Relaxed structures: Sr2Sc2CAs2

One point defect at a time was put into Sr2Sc2CAs2: Sc vacancy (6-fold site); Sr vacancy. The perfect cell has 28 atoms. Its lattice was held, and the atoms relaxed.

A neutral Sc vacancy (6-fold site) in Sr2Sc2CAs2 (P-6m2), 28-atom cell, relaxed in PBEsol (VASP):
{"group": "P-6m2", "cell": {"a": 8.023, "c": 12.471}, "sites": [["As", "2h", "1/3", "2/3", 0.3595], ["As", "6n", 0.3551, 0.1775, 0.3962], ["C", "1a", 0, 0, 0], ["C", "3j", 0.0021, 0.5011, 0], ["Sc", "1c", "1/3", "2/3", 0], ["Sc", "3j", 0.3266, 0.1633, 0], ["Sc", "3k", 0.0323, 0.5161, 0.5], ["Sr", "2g", 0, 0, 0.2381], ["Sr", "6n", 0.5046, 0.0092, 0.2167]]}

A neutral Sr vacancy in Sr2Sc2CAs2 (P-6m2), 28-atom cell, relaxed in PBEsol (VASP):
27
Lattice="8.0226 0 0 -4.0113 6.9478 0 0 0 12.4711" pbc="T T T"
C 6.002 1.184 0.078
C -0.015 4.672 0.081
C 3.997 4.671 0.081
Sc 1.991 5.82 0.053
Sc -2.021 5.954 0.213
Sr 6 1.139 2.839
Sr 0.039 4.479 2.778
Sr 3.94 4.479 2.779
As -2.021 5.812 4.439
As 1.99 5.73 4.662
As -0.049 2.309 5.001
As 4.03 2.311 5.002
Sc 1.991 0.975 6.044
Sc -0.07 4.801 6.246
Sc 4.051 4.802 6.247
Sc 6.002 0.923 6.314
As -0.038 2.344 7.539
As 4.02 2.344 7.54
As -2.02 5.797 7.844
As 1.991 5.739 7.956
Sr 1.992 1.282 9.561
Sr 6.003 1.239 9.773
Sr -0.065 4.67 9.834
Sr 4.047 4.673 9.834
C 1.991 1.177 12.124
Sc 0.047 2.292 12.464
Sc 3.935 2.293 12.463
